Relaxed structures: NaLuSe2

Films of NaLuSe2 with (11-20) faces were cut to different thicknesses. Each has the bulk's composition, and bare surfaces. Indices refer to the conventional cell of the ordered crystal (R-3m). On the cubic axes of the simpler crystal in which Na and Lu aren't told apart, (11-20) is of the type {110}. The in-plane lattice was held at the bulk's, and all atoms relaxed.

The (11-20) surface of NaLuSe2 (R-3m), 4.0 Å film, relaxed in HSE06:
8
Lattice="7.3424 -0.0102 0 -2.2361 6.6678 0 0 0 15.0034" pbc="T T F"
Se 1.531 1.404 6.302
Se 3.576 5.253 6.302
Na -1.118 3.334 6.698
Lu 3.671 -0.005 7.189
Lu 2.553 3.329 7.814
Na 0 0 8.306
Se 4.694 1.919 8.702
Se 0.413 4.738 8.702

The (11-20) surface of NaLuSe2 (R-3m), 4.0 Å film, relaxed in PBEsol:
8
Lattice="7.2757 0 0 -2.2067 6.58 0 0 0 15.0034" pbc="T T F"
Se 1.512 1.391 6.305
Se 3.557 5.189 6.305
Na -1.103 3.29 6.666
Lu 3.638 0 7.19
Lu 2.534 3.29 7.814
Na 0 0 8.337
Se 4.66 1.899 8.699
Se 0.409 4.681 8.699

The (11-20) surface of NaLuSe2 (R-3m), 4.0 Å film, relaxed in r2SCAN:
8
Lattice="7.3022 -0.0153 0 -2.2286 6.6453 0 0 0 15.0034" pbc="T T F"
Se 1.517 1.398 6.306
Se 3.556 5.232 6.306
Na -1.114 3.323 6.666
Lu 3.651 -0.008 7.192
Lu 2.537 3.315 7.811
Na 0 0 8.337
Se 4.671 1.91 8.697
Se 0.403 4.72 8.697

The (11-20) surface of NaLuSe2 (R-3m), 4.0 Å film, relaxed in r2SCAN+SOC:
8
Lattice="7.3014 -0.0139 0 -2.2271 6.6408 0 0 0 15.0034" pbc="T T F"
Se 1.519 1.394 6.305
Se 3.555 5.233 6.305
Na -1.114 3.32 6.665
Lu 3.651 -0.007 7.197
Lu 2.537 3.313 7.807
Na 0 0 8.339
Se 4.669 1.912 8.698
Se 0.406 4.714 8.698

The (11-20) surface of NaLuSe2 (R-3m), 6.0 Å film, relaxed in HSE06:
12
Lattice="7.3424 -0.0102 0 -2.2361 6.6678 0 0 0 17.0069" pbc="T T F"
Se 1.591 1.623 6.409
Na -1.118 3.334 6.429
Se 3.515 5.034 6.409
Lu 3.671 -0.005 6.747
Na 0 0 8.503
Se 4.883 1.699 8.503
Lu 2.553 3.329 8.503
Se 0.223 4.958 8.503
Lu 3.671 -0.005 10.26
Se 1.591 1.623 10.598
Na -1.118 3.334 10.578
Se 3.515 5.034 10.598

The (11-20) surface of NaLuSe2 (R-3m), 6.0 Å film, relaxed in PBEsol:
12
Lattice="7.2757 0 0 -2.2067 6.58 0 0 0 17.0069" pbc="T T F"
Se 1.573 1.616 6.428
Na -1.103 3.29 6.415
Se 3.495 4.964 6.428
Lu 3.638 0 6.77
Na 0 0 8.503
Se 4.843 1.686 8.503
Lu 2.534 3.29 8.503
Se 0.226 4.894 8.503
Lu 3.638 0 10.237
Se 1.573 1.616 10.579
Na -1.103 3.29 10.592
Se 3.495 4.964 10.579

The (11-20) surface of NaLuSe2 (R-3m), 6.0 Å film, relaxed in r2SCAN:
12
Lattice="7.3022 -0.0153 0 -2.2286 6.6453 0 0 0 17.0069" pbc="T T F"
Se 1.576 1.615 6.416
Na -1.114 3.323 6.417
Se 3.498 5.015 6.416
Lu 3.651 -0.008 6.757
Na 0 0 8.503
Se 4.859 1.692 8.503
Lu 2.537 3.315 8.503
Se 0.214 4.938 8.503
Lu 3.651 -0.008 10.25
Se 1.576 1.615 10.591
Na -1.114 3.323 10.59
Se 3.498 5.015 10.591

The (11-20) surface of NaLuSe2 (R-3m), 6.0 Å film, relaxed in r2SCAN+SOC:
12
Lattice="7.3014 -0.0139 0 -2.2271 6.6408 0 0 0 17.0069" pbc="T T F"
Se 1.578 1.614 6.416
Na -1.114 3.32 6.415
Se 3.497 5.013 6.416
Lu 3.651 -0.007 6.76
Na 0 0 8.503
Se 4.859 1.694 8.503
Lu 2.537 3.313 8.503
Se 0.215 4.933 8.503
Lu 3.651 -0.007 10.247
Se 1.578 1.614 10.591
Na -1.114 3.32 10.592
Se 3.497 5.013 10.591

The (11-20) surface of NaLuSe2 (R-3m), 8.0 Å film, relaxed in HSE06:
16
Lattice="7.3424 -0.0102 0 -2.2361 6.6678 0 0 0 19.0103" pbc="T T F"
Se 1.59 1.594 6.32
Se 3.516 5.063 6.32
Na -1.118 3.334 6.585
Lu 3.671 -0.005 6.899
Na 0 0 8.208
Lu 2.553 3.329 8.212
Se 4.828 1.685 8.598
Se 0.279 4.973 8.598
Se 1.397 1.639 10.412
Se 3.71 5.019 10.412
Lu 3.671 -0.005 10.798
Na -1.118 3.334 10.802
Lu 2.553 3.329 12.112
Na 0 0 12.425
Se 4.635 1.729 12.69
Se 0.472 4.928 12.69

The (11-20) surface of NaLuSe2 (R-3m), 8.0 Å film, relaxed in PBEsol:
16
Lattice="7.2757 0 0 -2.2067 6.58 0 0 0 19.0103" pbc="T T F"
Se 1.581 1.583 6.348
Se 3.488 4.997 6.348
Na -1.103 3.29 6.59
Lu 3.638 0 6.943
Na 0 0 8.225
Lu 2.534 3.29 8.233
Se 4.791 1.668 8.628
Se 0.278 4.912 8.628
Se 1.382 1.622 10.383
Se 3.687 4.958 10.383
Lu 3.638 0 10.778
Na -1.103 3.29 10.786
Lu 2.534 3.29 12.067
Na 0 0 12.42
Se 4.592 1.707 12.662
Se 0.477 4.873 12.662

The (11-20) surface of NaLuSe2 (R-3m), 8.0 Å film, relaxed in r2SCAN:
16
Lattice="7.3022 -0.0153 0 -2.2286 6.6453 0 0 0 19.0103" pbc="T T F"
Se 1.576 1.586 6.333
Se 3.498 5.044 6.333
Na -1.114 3.323 6.566
Lu 3.651 -0.008 6.91
Na 0 0 8.237
Lu 2.537 3.315 8.215
Se 4.805 1.677 8.599
Se 0.268 4.953 8.599
Se 1.383 1.631 10.411
Se 3.691 4.999 10.411
Lu 3.651 -0.008 10.795
Na -1.114 3.323 10.773
Lu 2.537 3.315 12.1
Na 0 0 12.445
Se 4.612 1.722 12.678
Se 0.461 4.908 12.678

The (11-20) surface of NaLuSe2 (R-3m), 8.0 Å film, relaxed in r2SCAN+SOC:
16
Lattice="7.3014 -0.0139 0 -2.2271 6.6408 0 0 0 19.0103" pbc="T T F"
Se 1.578 1.584 6.334
Se 3.496 5.043 6.334
Na -1.114 3.32 6.565
Lu 3.651 -0.007 6.915
Na 0 0 8.236
Lu 2.537 3.313 8.216
Se 4.805 1.678 8.601
Se 0.27 4.949 8.601
Se 1.383 1.629 10.409
Se 3.691 4.998 10.409
Lu 3.651 -0.007 10.795
Na -1.114 3.32 10.774
Lu 2.537 3.313 12.096
Na 0 0 12.445
Se 4.61 1.722 12.677
Se 0.464 4.905 12.677

The (11-20) surface of NaLuSe2 (R-3m), 10.0 Å film, relaxed in HSE06:
20
Lattice="7.3424 -0.0102 0 -2.2361 6.6678 0 0 0 21.0138" pbc="T T F"
Se 1.578 1.613 6.356
Se 3.528 5.045 6.356
Na -1.118 3.334 6.484
Lu 3.671 -0.005 6.778
Na 0 0 8.326
Lu 2.553 3.329 8.343
Se 4.849 1.66 8.511
Se 0.258 4.998 8.511
Lu 3.671 -0.005 10.507
Se 1.477 1.73 10.507
Na -1.118 3.334 10.507
Se 3.629 4.928 10.507
Se 4.849 1.66 12.503
Se 0.258 4.998 12.503
Na 0 0 12.687
Lu 2.553 3.329 12.671
Lu 3.671 -0.005 14.236
Na -1.118 3.334 14.53
Se 1.578 1.613 14.658
Se 3.528 5.045 14.658
